Relaxed structures from a DFT study of interstitial H near the interface of amorphous HfO2 on amorphous In3GaZn2O8

They can include metastable forms and reference structures, such as a clean host or a free molecule. Learned potentials proposed many of the starting structures, and made any amorphous part.

A periodic cell (Ga10HHf40In30O160Zn20, charge +1), relaxed in r2SCAN:
261
Lattice="11 0 0 0 11 0 0 0 26.6804" pbc="T T T"
O 4.334 5.73 0.333
In 1.715 9.252 0.277
O 5.057 -0.001 0.529
Ga 0.831 4.075 0.749
O 3.463 8.253 0.738
O 10.504 5.388 0.917
In 9.62 1.825 0.957
Zn 5.047 1.873 1.072
O 0.397 7.779 1.135
O 6.981 5.294 1.439
Zn 6.9 7.393 1.435
O 7.42 9.636 1.484
O 8.849 7.332 1.605
In 9.619 9.382 1.807
O 0.561 2.61 1.919
O 0.705 10.196 1.935
In 1.859 0.947 2.02
O 1.928 5.029 2.012
In 4.847 9.496 1.973
In 3.649 6.489 2.114
Zn 7.211 0.408 2.251
In 8.867 5.253 2.331
O 3.549 2.162 2.405
Ga 0.724 6.447 2.41
O 9.227 0.397 2.491
O 6.383 2.253 2.533
Zn 5.908 4.106 2.468
O 9.113 3.188 2.768
O 5.374 7.597 2.774
O 3.127 10.406 2.971
Zn 3.005 3.782 3.318
O 2.112 7.315 3.313
O 4.578 5.006 3.487
O 5.798 10.691 3.548
O 10.509 5.883 3.673
Zn 4.285 0.88 3.791
In 1.559 9.226 3.753
O 10.278 9.078 3.912
Zn 7.732 2.393 3.966
In 10.962 3.416 3.968
O 0.682 1.296 4.244
O 7.887 5.617 4.234
In 9.959 0.124 4.523
In 5.765 6.567 4.661
In 9.237 7.362 4.668
O 1.843 3.858 4.851
O 7.277 8.075 4.911
O 8.019 0.671 4.97
In 6.648 9.934 5.333
O 3.517 1.391 5.434
O 7.049 3.068 5.676
O 9.785 3.667 5.655
Ga 8.072 4.634 5.84
O 3.86 6.881 5.752
O 1.866 9.171 5.823
In 1.549 1.362 6.189
In 2.608 5.24 6.222
O 6.294 5.46 6.34
O 4.741 9.711 6.35
O 10.716 0.093 6.524
O 9.88 7.968 6.548
Ga 3.396 8.437 6.597
Ga 4.242 0.435 6.834
Zn 5.474 3.562 6.837
In 7.623 1.423 6.979
Zn 0.297 9.209 6.959
O 7.466 10.347 7.225
O 5.554 1.554 7.417
O 8.774 5.345 7.445
O 0.986 5.571 7.434
O 3.795 4.17 7.501
In 10.538 4.021 7.673
O 2.707 0.389 7.823
O 0.844 2.337 7.933
Ga 9.106 7.098 7.923
O 9.071 2.332 8.106
Zn 6.445 6.024 8.132
O 2.978 8.108 8.425
In 10.345 0.602 8.563
O 6.345 4.038 8.78
O 7.517 7.584 8.757
O 0.518 9.753 8.868
Zn 1.362 6.686 8.969
In 7.032 9.706 9.121
O 10.358 7.032 9.276
Zn 5.384 1.294 9.418
Zn 2.084 2.07 9.393
In 2.63 9.986 9.424
In 4.344 4.427 9.541
O 4.898 10.365 9.628
O 7.256 1.147 9.691
O 5.329 6.377 9.734
In 8.02 3.362 9.756
O 10.047 4.261 9.819
O 9.078 10.031 9.761
O 3.971 2.434 9.908
O 2.671 5.643 10.148
Ga 10.516 8.785 10.265
O 10.441 1.23 10.522
In 3.735 7.4 10.528
O 2.267 0.52 10.743
O 1.279 7.887 10.71
Ga 9.775 5.919 10.786
In 6.962 7.059 11.029
In 8.534 0.602 11.237
O 1.63 3.029 11.187
O 7.982 5.271 11.165
O 6.597 9.092 11.164
O 9.155 7.665 11.355
O 3.46 9.122 11.606
Ga 5.091 10.122 11.605
In 10.603 3.052 11.65
O 8.485 2.71 11.76
Zn 0.733 0.376 11.869
In 3.536 1.951 11.962
In 2.041 4.88 12.037
O 4.025 4.094 12.083
O 10.841 9.643 12.098
O 5.391 0.897 12.234
O 10.864 5.312 12.199
O 5.244 6.82 12.452
In 1.482 8.387 12.725
Zn 8.072 4.242 12.914
In 9.027 8.867 13.039
O 8.028 10.738 13.016
O 10.776 1.485 13.172
Ga 4.976 5.158 13.204
O 2.126 6.468 13.456
O 2.579 0.957 13.56
O 5.185 9.853 13.658
O 6.395 4.162 13.756
O 1.202 3.837 13.932
Zn 5.801 8.012 13.949
O 7.677 7.675 14.005
O 10.628 7.654 14.08
Hf 6.329 0.437 14.221
O 9.29 4.56 14.375
Hf 0.122 5.507 14.381
Zn 3.386 10.364 14.375
Zn 9.752 0.719 14.72
Hf 1.171 1.961 14.724
O 2.243 8.766 14.673
O 4.306 5.33 14.952
H 10.712 8.022 14.976
O 5.184 1.961 15.061
O 8.048 0.406 15.401
Hf 3.095 6.971 15.391
O 0.46 10.908 15.388
Zn 8.282 6.716 15.525
O 10.426 2.397 15.709
Hf 5.81 3.926 15.731
O 4.864 7.984 15.659
O 1.522 5.799 15.952
O 2.452 2.41 16.226
O 10.03 5.968 16.207
O 5.802 10.782 16.16
O 7.482 2.814 16.331
O 6.956 5.465 16.349
O 3.091 10.768 16.297
Hf 9.253 3.879 16.414
Hf 1.38 9.761 16.72
Hf 4.335 1.257 16.844
O 7.635 7.961 17.009
Hf 5.792 8.945 17.182
Hf 7.777 0.944 17.324
O 4.679 3.424 17.32
O 2.469 7.851 17.28
O 10.776 8.306 17.297
O 0.101 4.122 17.612
Hf 0.622 6.426 17.698
O 9.473 10.714 17.662
Hf 1.984 3.34 17.916
O 8.615 4.676 18.191
O 5.933 1.294 18.31
O 9.198 2.098 18.274
Hf 7.069 6.039 18.329
Hf 9.018 8.836 18.315
O 5.292 7.401 18.41
O 4.48 9.908 18.518
O 7.21 10.04 18.5
O 1.277 10.688 18.494
O 3.347 1.918 18.678
O 2.166 5.188 18.744
O 0.869 2.146 19.125
Hf 10.458 0.584 19.252
O 5.968 4.842 19.332
Hf 5.232 3.026 19.442
Hf 10.017 3.694 19.444
Hf 3.604 8.16 19.389
O 10.656 5.889 19.511
O 8.329 7.215 19.474
O 1.472 7.727 19.728
O 10.01 9.489 19.976
Hf 5.884 10.708 20.03
Hf 2.487 0.694 20.095
O 6.812 2.456 20.507
O 4.503 1.04 20.726
O 9.801 1.959 20.724
O 8.679 4.53 20.723
Hf 1.509 5.789 20.662
O 3.609 6.59 20.669
O 2.702 9.721 20.736
O 5.065 9.041 20.905
O 0.618 0.197 21.015
O 0.461 4.006 21.044
O 4.277 3.699 21.139
Hf 9.272 6.37 21.143
Hf 0.689 9.085 21.194
O 7.321 10.657 21.375
O 2.285 1.939 21.721
O 0.086 6.993 21.884
Hf 7.483 3.487 22.004
Hf 0.3 2.155 22.096
O 8.008 7.626 22.096
Hf 4.388 5.497 22.224
O 6.401 5.204 22.394
O 2.246 5.64 22.548
Hf 3.892 9.137 22.599
Hf 4.141 2.152 22.655
Hf 8.188 9.54 22.677
O 1.949 8.568 22.824
O 10.203 9.412 22.795
O 4.185 0.034 23.121
O 8.85 5.373 23.087
O 6.181 2.359 23.259
O 8.889 2.615 23.289
O 4.79 7.371 23.28
O 4.024 4.053 23.625
O 0.592 0.675 23.735
O 0.431 3.255 23.825
Hf 7.251 6.589 23.811
Hf 1.343 6.873 23.84
O 7.261 8.65 24.277
O 8.602 10.925 24.269
O 3.205 1.837 24.565
Hf 9.718 4.206 24.55
Hf 7.509 1.71 24.696
Hf 10.498 10.248 24.698
O 6.122 0.189 24.937
O 10.921 5.911 24.911
O 3.732 9.197 24.866
O 5.747 5.791 25.004
O 2.793 6.303 25.062
O 0.577 8.503 25.249
Hf 4.115 0.118 25.27
Hf 1.168 1.889 25.281
O 8.041 3.51 25.508
O 8.394 6.265 25.506
Hf 3.856 4.305 25.598
Hf 4.477 7.378 25.599
Hf 7.273 9.884 26.087
O 10.836 0.557 26.215
O 10.594 3.118 26.204
O 9.281 9.143 26.227
O 5.296 3.134 26.342
O 2.165 3.507 26.291
Zn 6.753 4.69 26.311
Hf 10.023 7.111 26.36
O 2.377 0.31 26.523
O 6.03 8.285 26.572
O 7.912 0.96 26.665

A periodic cell (Ga10HHf40In30O160Zn20, charge -1), relaxed in r2SCAN:
261
Lattice="11 0 0 0 11 0 0 0 26.6804" pbc="T T T"
O 4.347 5.755 0.326
In 1.721 9.259 0.262
O 5.062 0.024 0.515
Ga 0.837 4.09 0.746
O 3.472 8.271 0.723
O 10.507 5.403 0.917
In 9.625 1.843 0.957
Zn 5.071 1.887 1.091
O 0.4 7.795 1.126
O 7.007 5.305 1.428
Zn 6.899 7.393 1.423
O 7.413 9.671 1.479
O 8.847 7.349 1.58
In 9.606 9.396 1.797
O 0.583 2.618 1.916
O 0.692 10.224 1.898
In 1.881 0.961 1.982
O 1.941 5.062 1.98
In 4.862 9.514 1.954
In 3.657 6.514 2.11
Zn 7.217 0.427 2.295
In 8.882 5.271 2.349
O 3.569 2.167 2.422
Ga 0.728 6.462 2.406
O 9.229 0.415 2.487
O 6.432 2.283 2.516
Zn 5.932 4.126 2.465
O 9.14 3.204 2.766
O 5.383 7.616 2.759
O 3.121 10.415 2.927
Zn 3.026 3.808 3.299
O 2.11 7.353 3.285
O 4.6 5.027 3.463
O 5.774 10.716 3.538
O 10.501 5.936 3.668
In 1.522 9.259 3.701
Zn 4.23 0.857 3.841
O 10.25 9.091 3.888
Zn 7.751 2.446 3.989
In 10.99 3.38 3.996
O 7.879 5.62 4.244
O 0.676 1.273 4.267
In 9.928 0.125 4.531
In 5.763 6.585 4.674
In 9.231 7.377 4.687
O 1.85 3.964 4.783
O 7.277 8.107 4.857
O 7.991 0.696 4.958
In 6.625 9.95 5.325
O 3.475 1.344 5.488
O 9.778 3.655 5.641
O 7.037 3.1 5.694
O 3.822 6.915 5.657
O 1.829 9.299 5.752
Ga 8.072 4.656 5.871
In 1.519 1.145 6.239
In 2.597 5.271 6.233
O 4.724 9.714 6.309
O 6.313 5.53 6.382
O 10.642 0.028 6.527
Ga 3.34 8.47 6.514
O 9.894 7.929 6.566
Ga 4.236 0.411 6.908
Zn 5.487 3.598 6.885
In 7.598 1.425 6.995
Zn 0.314 9.162 6.994
O 7.429 10.348 7.213
O 5.536 1.575 7.416
O 3.817 4.248 7.508
O 8.819 5.313 7.452
O 0.992 5.537 7.472
In 10.562 3.973 7.685
O 2.701 0.276 7.883
O 0.841 2.256 7.919
Ga 9.138 7.05 7.96
O 9.076 2.314 8.082
Zn 6.366 6.059 8.212
O 2.83 8.087 8.242
In 10.291 0.56 8.58
O 6.333 4.069 8.797
O 7.535 7.55 8.756
O 0.468 9.742 8.87
Zn 1.456 6.715 8.983
In 6.99 9.638 9.097
O 10.393 7.011 9.314
Zn 5.392 1.303 9.442
Zn 2.103 1.94 9.361
In 2.613 9.779 9.523
In 4.317 4.454 9.574
O 4.937 10.378 9.584
O 7.267 1.217 9.692
O 9.019 10.019 9.727
In 8.012 3.351 9.769
O 10.028 4.226 9.805
O 3.959 2.44 9.878
O 5.288 6.41 9.856
O 2.644 5.626 10.223
Ga 10.479 8.787 10.287
O 10.407 1.184 10.537
O 2.289 0.448 10.718
O 1.376 7.985 10.672
Ga 9.785 5.896 10.81
In 7.022 7.063 11.124
In 3.753 7.194 11.091
O 6.578 9.067 11.135
O 1.625 2.945 11.188
O 7.992 5.243 11.177
In 8.497 0.545 11.251
O 9.174 7.665 11.392
In 10.583 2.995 11.636
O 3.52 9.156 11.614
Ga 5.123 10.129 11.58
O 8.472 2.678 11.786
Zn 0.763 0.361 11.862
In 3.515 1.918 11.934
O 10.838 9.655 12.04
O 4.045 4.064 12.086
In 2.016 4.785 12.096
O 5.383 0.906 12.211
O 10.845 5.167 12.182
O 5.343 6.764 12.547
In 1.375 8.323 12.762
Zn 8.028 4.203 12.923
O 7.906 10.681 12.979
O 10.78 1.421 13.201
O 2.618 6.58 13.181
Ga 4.953 5.103 13.265
In 9.18 8.775 13.25
O 2.582 0.967 13.559
O 5.205 9.861 13.681
O 6.37 4.102 13.815
O 10.809 7.369 13.806
O 1.252 3.904 13.935
O 7.676 7.489 13.898
Zn 5.879 8.056 13.989
Hf 6.369 0.464 14.17
Zn 3.378 10.366 14.327
O 9.153 4.609 14.438
Hf 10.988 5.518 14.397
Zn 9.823 0.33 14.643
Hf 1.132 2.001 14.722
O 2.226 8.772 14.685
H 9.622 9.614 14.8
O 4.297 5.304 15.008
O 5.191 1.96 15.118
O 8.08 0.727 15.308
Hf 3.139 6.995 15.343
O 0.61 0.049 15.513
Zn 8.258 6.678 15.508
O 10.473 2.521 15.7
O 4.9 7.987 15.677
Hf 5.788 3.927 15.791
O 1.514 5.893 15.859
O 2.478 2.354 16.231
O 5.952 10.788 16.18
O 10.002 5.965 16.265
O 3.206 10.673 16.305
Hf 9.247 3.877 16.447
O 6.903 5.501 16.399
O 7.433 2.896 16.487
Hf 1.429 9.732 16.705
Hf 4.345 1.218 16.844
O 7.66 7.983 16.992
Hf 5.827 8.964 17.189
Hf 7.782 0.958 17.262
O 2.546 7.831 17.311
O 4.604 3.462 17.37
O 10.841 8.309 17.376
O 0.157 4.158 17.632
O 9.478 10.719 17.615
Hf 0.646 6.416 17.654
Hf 2.05 3.335 17.895
O 9.255 2.111 18.237
O 8.64 4.695 18.241
O 5.943 1.302 18.31
Hf 7.08 6.049 18.349
Hf 9.057 8.836 18.29
O 5.335 7.419 18.441
O 4.511 9.922 18.541
O 7.241 10.041 18.529
O 1.326 10.669 18.501
O 3.372 1.894 18.684
O 2.203 5.201 18.736
O 0.911 2.148 19.109
Hf 10.492 0.592 19.201
Hf 5.241 3.021 19.434
Hf 10.06 3.702 19.43
O 5.997 4.836 19.36
Hf 3.619 8.165 19.355
O 10.691 5.904 19.523
O 8.362 7.233 19.474
O 1.5 7.743 19.759
O 10.028 9.519 19.965
Hf 5.927 10.731 20.029
Hf 2.512 0.687 20.09
O 6.835 2.452 20.501
Hf 1.537 5.799 20.637
O 4.531 1.061 20.734
O 9.833 1.954 20.695
O 3.642 6.608 20.664
O 2.738 9.724 20.744
O 8.736 4.524 20.755
O 5.116 9.074 20.93
O 0.643 0.207 21.002
O 0.501 4.003 21.04
O 4.291 3.709 21.139
Hf 9.301 6.38 21.127
Hf 0.71 9.1 21.179
O 7.349 10.701 21.398
O 2.306 1.942 21.72
O 0.1 7.003 21.895
Hf 7.491 3.496 21.985
Hf 0.32 2.159 22.07
O 8.025 7.636 22.088
Hf 4.404 5.511 22.211
O 6.418 5.218 22.386
O 2.267 5.655 22.537
Hf 4.154 2.164 22.645
Hf 3.916 9.153 22.581
Hf 8.206 9.547 22.664
O 1.966 8.583 22.823
O 10.221 9.424 22.79
O 4.196 0.049 23.119
O 8.867 5.4 23.097
O 6.193 2.375 23.256
O 8.902 2.627 23.271
O 4.807 7.382 23.282
O 4.04 4.069 23.625
O 0.611 0.683 23.726
O 0.438 3.261 23.814
Hf 7.265 6.605 23.801
Hf 1.35 6.886 23.818
O 7.275 8.666 24.271
O 8.618 10.936 24.258
Hf 9.731 4.219 24.535
O 3.216 1.854 24.561
Hf 7.529 1.721 24.675
Hf 10.511 10.263 24.686
O 6.136 0.205 24.925
O 10.936 5.922 24.91
O 3.747 9.215 24.862
O 5.763 5.804 25
O 2.803 6.319 25.052
O 0.583 8.517 25.24
Hf 4.127 0.135 25.261
Hf 1.175 1.908 25.267
O 8.052 3.524 25.489
O 8.398 6.287 25.504
Hf 3.866 4.325 25.595
Hf 4.488 7.393 25.585
Hf 7.284 9.908 26.08
O 10.842 0.582 26.2
O 10.603 3.138 26.202
O 9.29 9.164 26.222
O 2.174 3.521 26.285
Zn 6.767 4.699 26.303
O 5.298 3.157 26.357
Hf 10.028 7.123 26.356
O 2.383 0.321 26.509
O 7.932 0.978 26.641
O 6.039 8.306 26.564

A periodic cell (Ga10HHf40In30O160Zn20, charge -1), relaxed in r2SCAN:
261
Lattice="11 0 0 0 11 0 0 0 26.6804" pbc="T T T"
O 4.369 5.754 0.327
In 1.73 9.259 0.261
O 5.067 0.02 0.519
Ga 0.844 4.086 0.739
O 3.479 8.273 0.734
In 9.633 1.838 0.943
O 10.523 5.407 0.924
Zn 5.069 1.887 1.067
O 0.406 7.797 1.13
O 7.01 5.305 1.424
Zn 6.912 7.4 1.416
O 7.428 9.655 1.476
O 8.859 7.346 1.602
In 9.63 9.395 1.796
O 0.593 2.619 1.92
O 0.72 10.211 1.924
In 1.889 0.954 1.986
O 1.949 5.052 1.986
In 4.871 9.511 1.954
In 3.665 6.513 2.098
Zn 7.228 0.428 2.24
In 8.888 5.266 2.334
O 3.574 2.168 2.408
Zn 5.927 4.122 2.443
Ga 0.736 6.459 2.4
O 9.246 0.411 2.482
O 6.416 2.274 2.515
O 9.14 3.2 2.758
O 5.392 7.612 2.765
O 3.143 10.415 2.957
Zn 3.025 3.805 3.29
O 2.125 7.332 3.298
O 4.601 5.022 3.464
O 5.807 10.711 3.538
O 10.522 5.91 3.671
In 1.567 9.241 3.738
Zn 4.278 0.879 3.808
O 10.285 9.087 3.9
Zn 7.755 2.414 3.96
In 10.991 3.399 3.972
O 7.897 5.624 4.229
O 0.696 1.288 4.262
In 9.967 0.124 4.524
In 5.773 6.576 4.658
In 9.25 7.372 4.671
O 1.865 3.905 4.808
O 7.289 8.087 4.889
O 8.029 0.683 4.952
In 6.65 9.942 5.319
O 3.523 1.363 5.462
O 9.794 3.657 5.637
O 7.057 3.079 5.668
O 3.86 6.89 5.729
Ga 8.084 4.641 5.837
O 1.87 9.192 5.805
In 1.558 1.269 6.216
In 2.618 5.243 6.224
O 6.308 5.476 6.339
O 4.75 9.697 6.34
O 10.711 0.058 6.529
O 9.9 7.962 6.549
Ga 3.388 8.435 6.599
Ga 4.265 0.415 6.872
Zn 5.493 3.571 6.859
In 7.636 1.427 6.967
Zn 0.327 9.184 6.988
O 7.472 10.353 7.202
O 5.572 1.563 7.409
O 8.808 5.343 7.421
O 1.001 5.549 7.442
O 3.814 4.195 7.505
In 10.552 3.999 7.671
O 2.72 0.325 7.836
O 0.862 2.311 7.919
Ga 9.135 7.084 7.931
O 9.09 2.321 8.083
Zn 6.42 6.031 8.143
O 2.935 8.077 8.397
In 10.335 0.574 8.571
O 7.527 7.568 8.721
O 6.35 4.047 8.783
O 0.539 9.731 8.887
Zn 1.401 6.683 8.983
In 7.043 9.68 9.096
O 10.407 7.028 9.27
Zn 5.425 1.31 9.429
Zn 2.082 2.042 9.397
In 2.668 9.926 9.472
In 4.336 4.429 9.562
O 4.967 10.386 9.563
O 7.296 1.185 9.708
O 5.297 6.392 9.739
O 9.079 10.037 9.714
In 8.023 3.343 9.767
O 10.028 4.253 9.792
O 3.98 2.425 9.883
O 2.646 5.613 10.194
Ga 10.524 8.783 10.282
O 10.45 1.232 10.512
O 2.275 0.515 10.719
In 3.707 7.329 10.709
Ga 9.772 5.913 10.781
O 1.302 7.878 10.809
In 6.948 7.044 11.039
O 6.618 9.077 11.135
O 1.638 3 11.19
O 7.969 5.254 11.158
In 8.566 0.575 11.258
O 9.114 7.661 11.281
O 3.509 9.179 11.511
Ga 5.135 10.118 11.576
In 10.604 3.047 11.651
O 8.495 2.696 11.778
Zn 0.76 0.362 11.872
In 3.547 1.921 11.943
O 4.033 4.07 12.057
In 2.023 4.824 12.107
O 10.777 9.68 12.05
O 5.411 0.886 12.211
O 10.838 5.239 12.167
O 5.18 6.801 12.431
Zn 8.098 4.241 12.922
In 1.283 8.324 12.869
O 8.019 10.681 13.01
In 9.006 8.785 13.053
O 10.77 1.466 13.156
Ga 4.99 5.12 13.19
O 2.566 0.946 13.531
O 2.11 6.393 13.543
O 5.182 9.827 13.632
O 6.404 4.117 13.729
O 10.52 7.543 13.836
O 7.581 7.599 13.949
O 1.159 3.881 13.955
Zn 5.71 7.971 13.992
Hf 6.335 0.4 14.215
O 9.227 4.676 14.413
Hf 0.07 5.691 14.376
Zn 3.366 10.334 14.35
Zn 9.773 0.68 14.723
Hf 1.164 2.004 14.689
O 2.26 8.761 14.678
O 4.355 5.293 14.921
O 5.207 1.931 15.058
O 8.053 0.415 15.387
O 0.468 10.901 15.373
Zn 8.288 6.682 15.47
Hf 3.019 6.815 15.496
H 1.018 7.018 15.634
O 10.421 2.396 15.684
Hf 5.825 3.905 15.718
O 4.795 7.922 15.695
O 5.807 10.735 16.132
O 2.495 2.29 16.168
O 10.111 5.93 16.244
O 7.503 2.817 16.331
O 6.968 5.454 16.345
O 3.107 10.686 16.302
Hf 9.281 3.881 16.414
O 2.07 5.246 16.455
Hf 1.35 9.691 16.66
Hf 4.302 1.211 16.811
O 7.655 7.948 16.989
Hf 5.791 8.911 17.164
Hf 7.79 0.942 17.313
O 4.649 3.455 17.289
O 2.501 7.803 17.378
O 10.803 8.292 17.417
O 0.112 4.113 17.637
Hf 0.702 6.371 17.623
O 9.484 10.707 17.643
Hf 2.079 3.477 17.762
O 8.64 4.676 18.194
O 5.933 1.304 18.27
O 9.216 2.099 18.256
Hf 7.088 6.03 18.316
Hf 9.052 8.821 18.319
O 5.317 7.4 18.437
O 4.501 9.908 18.515
O 7.217 10.049 18.489
O 1.295 10.674 18.456
O 3.361 1.959 18.631
O 2.215 5.088 18.979
O 0.9 2.175 19.088
Hf 10.501 0.61 19.195
O 5.985 4.82 19.31
Hf 5.213 3.017 19.402
Hf 10.071 3.698 19.438
Hf 3.597 8.175 19.378
O 10.69 5.902 19.518
O 8.335 7.209 19.472
O 1.498 7.746 19.814
Hf 2.482 0.74 20.032
O 10.007 9.501 19.996
Hf 5.905 10.733 20.003
O 6.807 2.427 20.473
O 4.502 1.07 20.691
O 9.81 1.957 20.701
O 8.69 4.533 20.722
Hf 1.504 5.804 20.697
O 3.651 6.661 20.727
O 2.725 9.762 20.73
O 5.104 9.082 20.913
O 0.635 0.223 20.986
O 0.41 4.022 21.117
Hf 9.295 6.372 21.121
O 4.33 3.713 21.151
Hf 0.707 9.116 21.184
O 7.329 10.688 21.377
O 2.294 1.966 21.701
Hf 7.474 3.478 21.949
O 0.07 7.015 21.94
Hf 0.303 2.162 22.066
O 8.023 7.64 22.082
Hf 4.409 5.508 22.218
O 6.424 5.218 22.379
Hf 4.141 2.162 22.626
O 2.269 5.648 22.579
Hf 3.911 9.154 22.563
Hf 8.206 9.553 22.649
O 1.966 8.588 22.824
O 10.216 9.442 22.799
O 4.205 0.047 23.107
O 8.87 5.404 23.096
O 6.188 2.366 23.247
O 8.886 2.631 23.26
O 4.823 7.396 23.298
O 4.037 4.058 23.63
O 0.611 0.676 23.732
O 0.433 3.248 23.829
Hf 7.267 6.607 23.789
Hf 1.345 6.896 23.827
O 7.289 8.671 24.268
O 8.611 10.943 24.264
Hf 9.731 4.214 24.52
O 3.206 1.839 24.551
Hf 7.519 1.728 24.669
Hf 10.506 10.264 24.686
O 6.134 0.204 24.929
O 10.934 5.918 24.919
O 3.736 9.217 24.866
O 5.763 5.799 24.989
O 2.803 6.328 25.076
O 0.581 8.517 25.246
Hf 4.128 0.133 25.251
Hf 1.179 1.905 25.265
O 8.063 3.518 25.497
O 8.393 6.295 25.512
Hf 3.871 4.331 25.592
Hf 4.493 7.397 25.57
Hf 7.289 9.903 26.07
O 10.848 0.579 26.21
O 10.608 3.142 26.208
O 9.295 9.162 26.229
O 5.307 3.157 26.344
O 2.185 3.517 26.286
Zn 6.779 4.711 26.29
Hf 10.032 7.121 26.352
O 2.392 0.319 26.521
O 6.042 8.306 26.562
O 7.922 0.975 26.656
